Relaxed structures from a DFT study of the Rh2Si-terminated MnP-type RhSi(101) / 7.7 O atoms per nm² / Rh2Si-terminated MnP-type RhSi(101) junction

They can include metastable forms and reference structures, such as a clean host or a free molecule. Learned potentials proposed many of the starting structures, and made any amorphous part.

The stack (O6Rh71Si71), relaxed in r2SCAN under constraints:
148
Lattice="8.9985 0 0 -3.1828 8.7059 0 0 0 40" pbc="T T F"
Rh 1.142 2.062 6.517
Rh 5.627 2.057 6.5
Rh 0.081 4.964 6.517
Rh 4.566 4.959 6.5
Rh -0.98 7.866 6.517
Rh 3.505 7.861 6.5
Si 7.887 2.883 6.746
Si 6.826 5.785 6.746
Si 5.765 8.687 6.746
Si 3.404 1.244 7.222
Si 2.343 4.146 7.222
Si 1.282 7.048 7.222
Si 5.704 0.441 8.284
Si 4.643 3.342 8.284
Si 3.582 6.244 8.284
Si 0.16 1.703 8.76
Si -0.901 4.605 8.76
Si -1.962 7.507 8.76
Rh 2.42 2.53 9.007
Rh 6.906 2.525 8.989
Rh 1.36 5.432 9.007
Rh 5.845 5.427 8.989
Rh 0.299 8.334 9.007
Rh 4.784 8.329 8.989
Rh 1.105 0.404 10.685
Rh 5.619 0.409 10.702
Rh 0.044 3.306 10.685
Rh 4.558 3.311 10.702
Rh -1.017 6.208 10.685
Rh 3.497 6.213 10.702
Si 3.365 1.23 10.931
Si 2.305 4.132 10.931
Si 1.244 7.034 10.931
Si 6.82 2.493 11.407
Si 5.759 5.395 11.407
Si 4.698 8.297 11.407
Si 0.125 1.687 12.477
Si -0.906 4.611 12.468
Si -2.012 7.491 12.461
Si 4.643 0.069 13.023
Si 3.587 2.961 13.001
Si 2.493 5.887 13.001
Rh 1.348 3.749 13.126
Rh 2.368 0.863 13.173
Rh 6.895 0.876 13.177
Rh 5.814 3.806 13.184
Rh 4.801 6.646 13.177
Rh 0.216 6.739 13.185
Rh -0.864 4.613 14.836
Rh 3.454 4.615 14.833
Rh 0.126 1.676 14.868
Rh 4.607 1.68 14.851
Si 6.918 2.597 14.915
Rh 2.466 7.483 14.874
Rh -2.251 7.245 15.022
Si 4.718 8.315 14.991
Si 5.762 5.155 15.134
Si 2.417 1.024 15.545
Si 1.299 3.761 15.514
Si 0.338 6.658 15.584
O -0.581 8.102 16.157
Rh 6.867 1.002 16.613
O 5.739 4.493 16.82
Rh 2.806 2.722 17.124
Rh 1.777 5.508 17.114
Si 4.054 4.834 17.204
Si 6.202 7.118 17.264
Si 4.687 1.281 17.393
Rh -0.062 3.267 17.461
O 4.635 6.541 17.644
Si 3.082 7.502 17.602
Si 7.073 4.488 17.933
Rh 0.702 7.877 17.922
O -1.807 6.128 18.107
O -2.629 8.533 18.066
Si 8.496 1.129 18.215
Si 1.788 2.275 19.227
O 6.09 4.062 19.186
Si 0.97 4.708 19.221
Rh 6.574 0.566 19.375
Rh 3.283 4.176 19.581
Rh 3.948 1.436 19.664
Rh 2.197 6.762 19.802
Si 6.161 2.732 20.166
Si 0.051 7.874 20.177
Rh -0.229 2.881 20.327
Rh 0.959 0.037 20.378
Si 4.419 7.657 20.624
Si 5.251 0.004 21.453
Si 4.111 2.936 21.57
Si 3.223 5.605 21.567
Si 0.749 1.597 22.132
Si -0.355 4.532 22.057
Rh 7.473 0.781 22.231
Si -1.394 7.355 22.151
Rh 2.982 0.779 22.29
Rh 6.442 3.614 22.306
Rh 1.908 3.683 22.305
Rh 5.401 6.535 22.345
Rh 0.811 6.563 22.257
Rh 2.124 8.684 23.932
Rh -0.241 2.878 23.974
Rh 4.246 2.862 23.972
Rh -1.307 5.745 23.964
Rh 3.18 5.767 23.965
Rh -2.361 8.701 23.992
Si 4.372 7.865 24.133
Si 6.508 2.036 24.151
Si 5.433 4.931 24.19
Si 3.062 0.783 24.68
Si 1.981 3.693 24.681
Si 0.936 6.595 24.665
Si 0.742 1.587 25.735
Si -0.319 4.489 25.735
Si -1.38 7.391 25.735
Si 6.286 0.324 26.211
Si 5.225 3.226 26.211
Si 4.164 6.128 26.211
Rh 7.478 2.405 26.44
Rh 6.417 5.307 26.44
Rh 5.356 8.209 26.44
Rh 2.964 2.4 26.457
Rh 1.903 5.302 26.457
Rh 0.842 8.204 26.457
Rh 5.341 1.624 28.135
Rh 4.28 4.526 28.135
Rh 3.219 7.428 28.135
Rh 0.827 1.618 28.152
Rh -0.234 4.52 28.152
Rh -1.295 7.422 28.152
Si 3.08 0.797 28.381
Si 2.019 3.699 28.381
Si 0.958 6.601 28.381
Si 7.563 2.436 28.857
Si 6.502 5.338 28.857
Si 5.442 8.24 28.857
Si 6.324 0.338 29.92
Si 5.263 3.24 29.92
Si 4.202 6.142 29.92
Si 1.808 1.977 30.396
Si 0.747 4.879 30.396
Si -0.313 7.781 30.396
Rh 4.062 1.156 30.625
Rh 8.547 1.151 30.642
Rh 3.001 4.058 30.625
Rh 7.486 4.053 30.642
Rh 1.94 6.96 30.625
Rh 6.425 6.955 30.642

The stack (O6Rh71Si71), relaxed in r2SCAN under constraints:
148
Lattice="8.9985 0 0 -3.1828 8.7059 0 0 0 40" pbc="T T F"
Rh 1.142 2.062 6.517
Rh 5.627 2.057 6.5
Rh 0.081 4.964 6.517
Rh 4.566 4.959 6.5
Rh -0.98 7.866 6.517
Rh 3.505 7.861 6.5
Si 7.887 2.883 6.746
Si 6.826 5.785 6.746
Si 5.765 8.687 6.746
Si 3.404 1.244 7.222
Si 2.343 4.146 7.222
Si 1.282 7.048 7.222
Si 5.704 0.441 8.284
Si 4.643 3.342 8.284
Si 3.582 6.244 8.284
Si 0.16 1.703 8.76
Si -0.901 4.605 8.76
Si -1.962 7.507 8.76
Rh 2.42 2.53 9.007
Rh 6.906 2.525 8.989
Rh 1.36 5.432 9.007
Rh 5.845 5.427 8.989
Rh 0.299 8.334 9.007
Rh 4.784 8.329 8.989
Rh 1.105 0.404 10.685
Rh 5.619 0.409 10.702
Rh 0.044 3.306 10.685
Rh 4.558 3.311 10.702
Rh -1.017 6.208 10.685
Rh 3.497 6.213 10.702
Si 3.365 1.23 10.931
Si 2.305 4.132 10.931
Si 1.244 7.034 10.931
Si 6.82 2.493 11.407
Si 5.759 5.395 11.407
Si 4.698 8.297 11.407
Si -1.986 7.503 12.424
Si 0.136 1.695 12.514
Si -0.942 4.579 12.451
Si 2.489 5.859 12.924
Si 4.655 0.039 12.965
Si 3.56 2.964 12.964
Rh 2.407 0.899 13.183
Rh 6.917 0.888 13.195
Rh 5.818 3.733 13.184
Rh 1.307 3.76 13.209
Rh 0.28 6.676 13.156
Rh 4.762 6.701 13.159
Rh -1.032 4.5 14.816
Rh 3.417 4.694 14.847
Rh -1.979 7.506 14.761
Rh 4.627 1.58 14.935
Rh 2.495 7.465 14.891
Rh 0.018 1.592 15.017
Si 5.764 5.495 14.986
Si 4.717 8.215 15.091
Si 6.849 2.408 15.158
Si 0.04 6.499 15.532
Si 2.409 0.831 15.568
Si 1.149 3.92 15.704
Si 3.504 2.978 16.509
Rh 5.644 3.827 16.581
Si 3.69 6.289 16.623
Si 1.487 8.689 16.756
Rh 5.864 6.549 17.148
Si 0.1 0.267 17.171
Rh 1.479 6.319 17.263
Rh 1.517 2.216 17.389
Rh -0.79 8.109 17.463
Rh -0.635 4.651 17.564
O 5.58 0.607 17.968
O 8.129 0.823 18.411
Rh 3.282 4.399 18.578
Si 6.298 4.742 18.666
Si 6.725 0.327 19.05
Si 1.065 3.898 19.059
Si -0.155 6.455 19.207
Si 2.375 0.749 19.359
O 3.751 7.503 19.492
O 1.362 6.945 19.685
O 3.787 1.421 19.884
Si 2.826 6.249 20.107
Rh 0.57 1.899 20.248
Rh -0.802 4.514 20.325
Rh -1.831 7.6 20.292
O 6.5 1.188 20.396
Si 3.72 3.001 20.354
Rh 5.145 5.01 20.619
Si 7.11 1.017 21.926
Si 5.066 6.968 21.921
Si 6.216 3.633 22.021
Si 1.691 2.309 22.24
Si 0.61 5.107 22.253
Si -0.589 8.015 22.298
Rh 2.899 5.993 22.48
Rh 0.282 0.237 22.56
Rh -0.672 2.973 22.631
Rh 3.925 3.115 22.636
Rh -1.821 5.862 22.567
Rh 4.896 0.138 22.696
Rh 2.529 0.981 24.193
Rh 1.53 3.863 24.218
Rh 0.43 6.68 24.174
Rh 7.091 0.948 24.327
Rh 4.961 6.816 24.3
Rh 6.049 3.81 24.35
Si 2.667 7.561 24.402
Si 4.81 1.722 24.453
Si 3.788 4.712 24.471
Si -1.781 5.933 24.949
Si 0.368 0.151 24.962
Si -0.674 3.04 24.994
Si 1.599 2.235 26.021
Si 0.538 5.137 26.021
Si -0.523 8.039 26.021
Si 6.114 0.596 26.497
Si 5.053 3.498 26.497
Si 3.992 6.4 26.497
Rh 3.861 1.417 26.726
Rh 8.375 1.423 26.743
Rh 2.8 4.319 26.726
Rh 7.314 4.325 26.743
Rh 1.739 7.221 26.726
Rh 6.253 7.227 26.743
Rh 1.513 2.204 28.438
Rh 5.998 2.199 28.421
Rh 0.452 5.106 28.438
Rh 4.937 5.101 28.421
Rh -0.609 8.008 28.438
Rh 3.877 8.003 28.421
Si 0.321 0.123 28.667
Si -0.74 3.025 28.667
Si -1.801 5.927 28.667
Si 3.776 1.386 29.143
Si 2.715 4.288 29.143
Si 1.654 7.19 29.143
Si 6.076 0.582 30.205
Si 5.015 3.484 30.205
Si 3.954 6.386 30.205
Si 0.532 1.845 30.681
Si -0.529 4.747 30.681
Si -1.59 7.649 30.681
Rh 2.792 2.672 30.928
Rh 7.277 2.666 30.91
Rh 1.731 5.574 30.928
Rh 6.216 5.568 30.91
Rh 0.67 8.476 30.928
Rh 5.156 8.47 30.91

The stack (O6Rh69Si69), relaxed in r2SCAN under constraints:
144
Lattice="8.9985 0 0 -3.1828 8.7059 0 0 0 40" pbc="T T F"
Rh 1.142 2.062 6.517
Rh 5.627 2.057 6.5
Rh 0.081 4.964 6.517
Rh 4.566 4.959 6.5
Rh -0.98 7.866 6.517
Rh 3.505 7.861 6.5
Si 7.887 2.883 6.746
Si 6.826 5.785 6.746
Si 5.765 8.687 6.746
Si 3.404 1.244 7.222
Si 2.343 4.146 7.222
Si 1.282 7.048 7.222
Si 5.704 0.441 8.284
Si 4.643 3.342 8.284
Si 3.582 6.244 8.284
Si 0.16 1.703 8.76
Si -0.901 4.605 8.76
Si -1.962 7.507 8.76
Rh 2.42 2.53 9.007
Rh 6.906 2.525 8.989
Rh 1.36 5.432 9.007
Rh 5.845 5.427 8.989
Rh 0.299 8.334 9.007
Rh 4.784 8.329 8.989
Rh 1.105 0.404 10.685
Rh 5.619 0.409 10.702
Rh 0.044 3.306 10.685
Rh 4.558 3.311 10.702
Rh -1.017 6.208 10.685
Rh 3.497 6.213 10.702
Si 3.365 1.23 10.931
Si 2.305 4.132 10.931
Si 1.244 7.034 10.931
Si 6.82 2.493 11.407
Si 5.759 5.395 11.407
Si 4.698 8.297 11.407
Si -1.981 7.502 12.426
Si 0.115 1.673 12.473
Si -0.912 4.619 12.481
Si 4.641 0.093 12.984
Si 3.605 2.969 13.03
Si 2.496 5.84 12.964
Rh 1.311 3.737 13.149
Rh 2.391 0.902 13.157
Rh 6.889 0.917 13.195
Rh 5.843 3.793 13.229
Rh 4.761 6.613 13.164
Rh 0.28 6.72 13.165
Rh -2.095 7.457 14.74
Rh 0.146 1.532 14.841
Rh 3.333 4.575 14.829
Rh 2.423 7.469 14.831
Rh 4.597 1.643 14.854
Rh -0.923 4.741 14.868
Si 5.855 5.439 15
Si 4.751 8.183 14.966
Si 6.946 2.666 15.109
Si 1.219 3.641 15.525
Si 2.396 0.97 15.607
Si 0.259 6.763 15.64
O 4.8 5.221 16.262
O -0.648 8.084 16.277
Rh 6.866 0.803 16.499
Rh 2.809 2.817 17.08
Rh 1.382 5.418 17.231
Si 2.449 7.473 17.181
Si 4.595 1.305 17.277
Rh -0.352 3.012 17.263
Si 4.535 4.761 17.86
Rh 5.936 2.976 18.119
Si 8.086 0.981 18.466
Si -0.519 4.951 18.545
O -1.502 6.253 18.45
O -2.852 8.586 18.537
O 4.922 6.22 18.555
Rh 5.813 0.088 19.031
Si 1.434 2.741 19.025
Si 6.22 7.049 18.998
Rh 3.635 1.736 19.509
Rh 2.888 4.459 19.545
Si 1.572 6.579 19.453
Rh -0.744 3.005 20.046
Si 5.888 2.298 20.285
O 6.335 7.097 20.623
Si 4.658 0.081 21.114
Si 3.751 3.146 21.355
Si 2.834 5.867 21.398
Si 0.307 1.665 21.765
Si -0.744 4.683 21.774
Rh 7.019 0.934 21.89
Rh 0.551 6.649 21.895
Si -1.634 7.585 21.86
Rh 2.528 0.984 22.017
Rh 1.458 3.783 21.969
Rh 6.013 3.813 22.058
Rh 4.855 6.673 22.172
Rh 4.882 0.097 23.627
Rh -1.684 5.907 23.646
Rh 0.385 0.133 23.654
Rh -0.642 2.996 23.677
Rh 3.819 3.049 23.712
Rh 2.741 5.898 23.745
Si 6.087 2.164 23.834
Si 5.039 5.108 23.911
Si 3.944 8.028 23.855
Si 2.64 0.931 24.383
Si 1.555 3.825 24.375
Si 0.514 6.736 24.371
Si 0.322 1.727 25.443
Si -0.739 4.629 25.443
Si -1.8 7.531 25.443
Si 5.866 0.465 25.919
Si 4.805 3.366 25.919
Si 3.744 6.268 25.919
Rh 7.058 2.545 26.147
Rh 5.997 5.447 26.147
Rh 4.937 8.349 26.147
Rh 2.545 2.54 26.165
Rh 1.484 5.442 26.165
Rh 0.423 8.344 26.165
Rh 4.921 1.764 27.843
Rh 3.86 4.666 27.843
Rh 2.799 7.568 27.843
Rh 0.408 1.759 27.86
Rh -0.653 4.661 27.86
Rh -1.714 7.563 27.86
Si 2.661 0.938 28.089
Si 1.6 3.84 28.089
Si 0.539 6.742 28.089
Si 7.144 2.577 28.565
Si 6.083 5.479 28.565
Si 5.022 8.381 28.565
Si 5.904 0.479 29.627
Si 4.844 3.381 29.627
Si 3.783 6.282 29.627
Si 1.389 2.118 30.103
Si 0.328 5.019 30.103
Si -0.733 7.921 30.103
Rh 3.642 1.296 30.332
Rh 8.127 1.291 30.349
Rh 2.581 4.198 30.332
Rh 7.066 4.193 30.349
Rh 1.52 7.1 30.332
Rh 6.005 7.095 30.349

The stack (O6Rh72Si72), relaxed in r2SCAN under constraints:
150
Lattice="8.9985 0 0 -3.1828 8.7059 0 0 0 40" pbc="T T F"
Rh 1.142 2.062 6.517
Rh 5.627 2.057 6.5
Rh 0.081 4.964 6.517
Rh 4.566 4.959 6.5
Rh -0.98 7.866 6.517
Rh 3.505 7.861 6.5
Si 7.887 2.883 6.746
Si 6.826 5.785 6.746
Si 5.765 8.687 6.746
Si 3.404 1.244 7.222
Si 2.343 4.146 7.222
Si 1.282 7.048 7.222
Si 5.704 0.441 8.284
Si 4.643 3.342 8.284
Si 3.582 6.244 8.284
Si 0.16 1.703 8.76
Si -0.901 4.605 8.76
Si -1.962 7.507 8.76
Rh 2.42 2.53 9.007
Rh 6.906 2.525 8.989
Rh 1.36 5.432 9.007
Rh 5.845 5.427 8.989
Rh 0.299 8.334 9.007
Rh 4.784 8.329 8.989
Rh 1.105 0.404 10.685
Rh 5.619 0.409 10.702
Rh 0.044 3.306 10.685
Rh 4.558 3.311 10.702
Rh -1.017 6.208 10.685
Rh 3.497 6.213 10.702
Si 3.365 1.23 10.931
Si 2.305 4.132 10.931
Si 1.244 7.034 10.931
Si 6.82 2.493 11.407
Si 5.759 5.395 11.407
Si 4.698 8.297 11.407
Si -0.953 4.578 12.441
Si -2 7.504 12.434
Si 0.158 1.691 12.486
Si 2.512 5.876 12.928
Si 4.699 0.022 12.997
Si 3.545 2.936 12.968
Rh 0.289 6.686 13.14
Rh 2.448 0.85 13.175
Rh 6.934 0.875 13.199
Rh 5.795 3.728 13.191
Rh 1.311 3.801 13.174
Rh 4.764 6.733 13.176
Rh -1.048 4.56 14.78
Rh 3.407 4.664 14.832
Rh -1.99 7.545 14.781
Rh 0.133 1.649 14.858
Rh 4.614 1.524 14.959
Si 5.729 5.496 14.958
Rh 2.544 7.407 14.987
Si 6.871 2.39 15.126
Si 4.761 8.241 15.435
Si 0.064 6.574 15.491
Si 2.369 0.789 15.613
Si 1.124 3.87 15.65
Si 3.439 2.913 16.5
Rh 5.576 3.763 16.554
Si 3.745 6.042 16.787
Si 1.599 8.62 16.791
Rh 6.008 6.469 17.119
Rh 7.737 1.38 17.197
Rh 1.394 6.072 17.265
Rh 1.441 2.157 17.416
Rh -0.687 4.075 17.473
Rh -0.584 8.158 17.649
O 5.912 0.473 17.944
Si -2.909 8.618 17.963
Rh 3.377 4.347 18.573
Si 6.215 4.676 18.668
Si -0.564 6.075 18.707
Si 1.15 4.216 18.949
Si -0.553 2.229 19.248
Si 6.013 0.464 19.577
Rh -2.322 7.161 19.805
Si 2.456 0.146 19.949
O 4.942 1.547 20.032
O 2.932 7.63 19.988
Si 3.178 6.024 20.187
O 7.421 1.095 20.284
Rh 1.61 2.242 20.334
Rh -0.878 4.334 20.252
Si 3.985 2.828 20.481
Rh 5.178 4.899 20.687
O 0.485 8.249 20.935
O 2.075 5.709 21.395
Si 5.728 6.823 22.047
Si 7.798 1.035 22.06
Si 6.77 3.945 22.168
Si 2.37 2.348 22.538
Rh 1.019 0.207 22.557
Si 1.042 5.148 22.571
Si 0.187 8.073 22.56
Rh 0.001 3.035 22.709
Rh -1.075 6.075 22.812
Rh 5.721 0.247 22.934
Rh 4.629 3.102 22.871
Rh 3.612 6.095 22.88
Rh 3.271 1.016 24.367
Rh 2.226 3.941 24.396
Rh 1.197 6.809 24.416
Rh 7.867 1.038 24.499
Rh 6.802 3.901 24.509
Rh 5.699 6.891 24.481
Si 4.518 4.752 24.64
Si 5.553 1.833 24.665
Si 3.438 7.665 24.678
Si 1.092 0.215 25.086
Si 0.044 3.104 25.135
Si -1.042 6.026 25.162
Si 2.337 2.315 26.21
Si 1.276 5.217 26.21
Si 0.215 8.119 26.21
Si 6.852 0.676 26.686
Si 5.791 3.578 26.686
Si 4.73 6.48 26.686
Rh 0.114 1.502 26.932
Rh 4.599 1.497 26.915
Rh -0.947 4.404 26.932
Rh 3.538 4.399 26.915
Rh -2.008 7.306 26.932
Rh 2.477 7.301 26.915
Rh 2.251 2.284 28.627
Rh 6.736 2.279 28.61
Rh 1.19 5.186 28.627
Rh 5.675 5.181 28.61
Rh 0.129 8.088 28.627
Rh 4.614 8.082 28.61
Si 1.059 0.203 28.856
Si -0.002 3.105 28.856
Si -1.063 6.007 28.856
Si 4.513 1.466 29.332
Si 3.452 4.368 29.332
Si 2.391 7.27 29.332
Si 6.814 0.662 30.395
Si 5.753 3.564 30.395
Si 4.692 6.466 30.395
Si 1.27 1.925 30.871
Si 0.209 4.827 30.871
Si -0.852 7.729 30.871
Rh -0.983 2.746 31.099
Rh 3.53 2.751 31.117
Rh -2.044 5.648 31.099
Rh 2.469 5.653 31.117
Rh -3.105 8.55 31.099
Rh 1.408 8.555 31.117

The stack (O6Rh69Si69), relaxed in r2SCAN under constraints:
144
Lattice="8.9985 0 0 -3.1828 8.7059 0 0 0 40" pbc="T T F"
Rh 1.142 2.062 6.517
Rh 5.627 2.057 6.5
Rh 0.081 4.964 6.517
Rh 4.566 4.959 6.5
Rh -0.98 7.866 6.517
Rh 3.505 7.861 6.5
Si 7.887 2.883 6.746
Si 6.826 5.785 6.746
Si 5.765 8.687 6.746
Si 3.404 1.244 7.222
Si 2.343 4.146 7.222
Si 1.282 7.048 7.222
Si 5.704 0.441 8.284
Si 4.643 3.342 8.284
Si 3.582 6.244 8.284
Si 0.16 1.703 8.76
Si -0.901 4.605 8.76
Si -1.962 7.507 8.76
Rh 2.42 2.53 9.007
Rh 6.906 2.525 8.989
Rh 1.36 5.432 9.007
Rh 5.845 5.427 8.989
Rh 0.299 8.334 9.007
Rh 4.784 8.329 8.989
Rh 1.105 0.404 10.685
Rh 5.619 0.409 10.702
Rh 0.044 3.306 10.685
Rh 4.558 3.311 10.702
Rh -1.017 6.208 10.685
Rh 3.497 6.213 10.702
Si 3.365 1.23 10.931
Si 2.305 4.132 10.931
Si 1.244 7.034 10.931
Si 6.82 2.493 11.407
Si 5.759 5.395 11.407
Si 4.698 8.297 11.407
Si 0.163 1.685 12.497
Si -0.967 4.593 12.477
Si -2.004 7.5 12.454
Si 4.711 0.006 13.009
Si 3.582 2.948 12.965
Si 2.533 5.842 12.988
Rh 2.458 0.829 13.143
Rh 1.248 3.794 13.131
Rh 6.951 0.883 13.187
Rh 5.855 3.818 13.204
Rh 0.273 6.661 13.181
Rh 4.758 6.671 13.154
Rh 4.617 1.697 14.784
Rh 3.474 4.48 14.79
Rh -2.101 7.563 14.767
Rh 0.219 1.635 14.901
Rh 2.57 7.464 14.867
Rh -1.096 4.703 14.995
Si 5.629 5.507 15.022
Si 6.941 2.439 15.142
Si 4.71 8.39 15.102
Si 1.136 3.897 15.459
Si 2.576 0.509 15.594
Si 0.374 6.544 15.562
O 0.22 7.995 16.61
Rh 2.499 2.493 16.701
O 5.471 5.684 16.778
Rh 6.705 0.843 16.976
Si 4.817 2.182 17.084
Rh 1.928 5.398 17.08
Si 4.152 4.589 17.173
Rh -0.261 3.302 17.331
Si 7.093 5.017 17.282
Si 1.919 7.827 17.261
O -1.505 6.464 17.967
Si 1.381 1.862 18.588
Rh 5.997 3.425 18.567
O 5.158 7.555 18.842
O 1.621 0.23 18.852
Si -2.223 7.479 18.971
Si 0.966 4.576 19.145
Rh 4.509 0.996 19.219
Rh 3.194 3.641 19.209
Rh 2.009 6.847 19.433
Si 6.538 1.714 20.055
Rh -0.293 2.651 20.052
Si 4.137 7.46 20.149
O -1.975 6.832 20.457
Si 3.234 5.284 21.008
Si 4.258 2.639 21.072
Si 1.973 8.407 21.143
Si 0.782 1.284 21.687
Si -0.312 4.282 21.697
Rh 7.527 0.474 21.778
Rh 1.955 3.347 21.837
Rh 5.344 6.237 21.841
Si -1.08 7.186 21.817
Rh 3.052 0.616 21.922
Rh 6.45 3.382 21.884
Rh 1.002 6.163 21.939
Rh 3.287 5.442 23.539
Rh -1.275 5.518 23.535
Rh -2.318 8.403 23.523
Rh 2.191 8.42 23.539
Rh -0.177 2.577 23.555
Rh 4.296 2.629 23.559
Si 6.546 1.799 23.742
Si 4.43 7.546 23.713
Si 5.514 4.659 23.757
Si 2.049 3.412 24.233
Si 3.119 0.523 24.271
Si 1.017 6.309 24.277
Si 0.803 1.312 25.313
Si -0.258 4.213 25.313
Si -1.319 7.115 25.313
Si 6.347 0.049 25.789
Si 5.286 2.951 25.789
Si 4.225 5.853 25.789
Rh 3.026 2.124 26.035
Rh 7.539 2.129 26.018
Rh 1.965 5.026 26.035
Rh 6.478 5.031 26.018
Rh 0.904 7.928 26.035
Rh 5.417 7.933 26.018
Rh 0.888 1.343 27.731
Rh 5.402 1.348 27.713
Rh -0.173 4.245 27.731
Rh 4.341 4.25 27.713
Rh -1.233 7.147 27.731
Rh 3.28 7.152 27.713
Si 3.142 0.522 27.96
Si 2.081 3.424 27.96
Si 1.02 6.326 27.96
Si 7.625 2.161 28.436
Si 6.564 5.063 28.436
Si 5.503 7.965 28.436
Si 6.385 0.063 29.498
Si 5.324 2.965 29.498
Si 4.263 5.867 29.498
Si 1.87 1.702 29.974
Si 0.809 4.604 29.974
Si -0.252 7.506 29.974
Rh 4.123 0.88 30.203
Rh 8.608 0.875 30.22
Rh 3.062 3.782 30.203
Rh 7.547 3.777 30.22
Rh 2.001 6.684 30.203
Rh 6.486 6.679 30.22

The stack (O6Rh71Si71), relaxed in r2SCAN under constraints:
148
Lattice="8.9985 0 0 -3.1828 8.7059 0 0 0 40" pbc="T T F"
Rh 1.142 2.062 6.517
Rh 5.627 2.057 6.5
Rh 0.081 4.964 6.517
Rh 4.566 4.959 6.5
Rh -0.98 7.866 6.517
Rh 3.505 7.861 6.5
Si 7.887 2.883 6.746
Si 6.826 5.785 6.746
Si 5.765 8.687 6.746
Si 3.404 1.244 7.222
Si 2.343 4.146 7.222
Si 1.282 7.048 7.222
Si 5.704 0.441 8.284
Si 4.643 3.342 8.284
Si 3.582 6.244 8.284
Si 0.16 1.703 8.76
Si -0.901 4.605 8.76
Si -1.962 7.507 8.76
Rh 2.42 2.53 9.007
Rh 6.906 2.525 8.989
Rh 1.36 5.432 9.007
Rh 5.845 5.427 8.989
Rh 0.299 8.334 9.007
Rh 4.784 8.329 8.989
Rh 1.105 0.404 10.685
Rh 5.619 0.409 10.702
Rh 0.044 3.306 10.685
Rh 4.558 3.311 10.702
Rh -1.017 6.208 10.685
Rh 3.497 6.213 10.702
Si 3.365 1.23 10.931
Si 2.305 4.132 10.931
Si 1.244 7.034 10.931
Si 6.82 2.493 11.407
Si 5.759 5.395 11.407
Si 4.698 8.297 11.407
Si -1.989 7.497 12.437
Si 0.134 1.692 12.465
Si -0.907 4.6 12.459
Si 4.64 0.059 12.943
Si 3.562 2.978 13.019
Si 2.522 5.812 13.024
Rh 2.405 0.883 13.19
Rh 6.888 0.866 13.166
Rh 1.324 3.761 13.224
Rh 5.817 3.781 13.16
Rh 0.313 6.696 13.173
Rh 4.748 6.667 13.165
Rh 0.01 1.63 14.83
Rh -0.997 4.658 14.804
Rh -2.073 7.429 14.778
Rh 4.648 1.601 14.927
Si 6.862 2.546 14.982
Rh 3.463 4.541 14.952
Si 5.742 5.354 14.999
Rh 2.43 7.572 14.966
Si 4.717 8.259 15.01
Si 2.265 0.747 15.598
Si 0.125 6.736 15.575
Si 1.125 3.724 15.743
Si 3.643 2.51 16.786
Rh 5.919 3.795 16.784
Rh 4.741 6.551 16.775
Si 5.52 0.361 16.86
Si 2.23 6.337 16.92
Rh 1.121 1.821 17.383
Rh 0.087 5.32 17.435
Rh -1.194 7.798 17.433
O 7.025 0.842 17.517
Si 7.809 2.42 17.524
Rh 2.648 4.278 17.795
Si 5.462 8.554 17.84
O 4.52 1.371 17.945
O 2.185 7.73 18.033
Si 6.69 5.729 18.056
Si 0.81 3.576 19.194
Rh 7.503 3.819 19.426
Si 1.87 0.074 19.637
Si 4.656 1.607 19.576
Si 4.096 4.671 19.596
Rh 5.086 6.884 19.667
Si 2.853 7.57 19.664
Rh -0.107 1.342 19.777
O 4.934 3.169 19.862
Rh -0.842 6.49 19.88
O 5.711 0.484 20.007
O 3.189 1.189 20.195
Rh 1.873 5.424 20.286
Si 6.563 5.73 21.416
Si 7.639 2.554 21.501
Si 5.471 8.464 21.514
Si 0.853 6.893 21.932
Si 3.158 1.159 22.058
Si 2.093 3.938 22.063
Rh -0.221 4.7 22.053
Rh 4.378 4.917 22.149
Rh 3.273 7.651 22.208
Rh -1.328 7.894 22.226
Rh 0.916 1.934 22.298
Rh 5.444 1.942 22.364
Rh 1.947 5.599 23.839
Rh 6.539 5.645 23.846
Rh 0.969 8.487 23.83
Rh 3.091 2.765 23.875
Rh 7.61 2.76 23.904
Rh 5.441 8.485 23.91
Si 6.392 0.619 24.048
Si 5.328 3.574 24.036
Si 4.221 6.423 24.03
Si -0.239 4.801 24.53
Si 0.836 1.907 24.613
Si -1.263 7.729 24.589
Si 3.153 1.107 25.633
Si 2.092 4.009 25.633
Si 1.031 6.911 25.633
Si 6.607 2.37 26.108
Si 5.547 5.272 26.108
Si 4.486 8.174 26.108
Rh 5.415 0.29 26.337
Rh 4.354 3.191 26.337
Rh 3.293 6.093 26.337
Rh 0.93 0.295 26.355
Rh -0.131 3.197 26.355
Rh -1.192 6.099 26.355
Rh 3.067 1.076 28.05
Rh 7.552 1.071 28.033
Rh 2.006 3.978 28.05
Rh 6.491 3.973 28.033
Rh 0.945 6.88 28.05
Rh 5.431 6.875 28.033
Si 0.814 1.897 28.279
Si -0.247 4.799 28.279
Si -1.308 7.701 28.279
Si 5.33 0.258 28.755
Si 4.269 3.16 28.755
Si 3.208 6.062 28.755
Si 6.569 2.356 29.817
Si 5.508 5.258 29.817
Si 4.447 8.16 29.817
Si 2.086 0.717 30.293
Si 1.025 3.619 30.293
Si -0.036 6.521 30.293
Rh -0.167 1.538 30.522
Rh 4.346 1.544 30.539
Rh -1.228 4.44 30.522
Rh 3.285 4.446 30.539
Rh -2.289 7.342 30.522
Rh 2.224 7.348 30.539
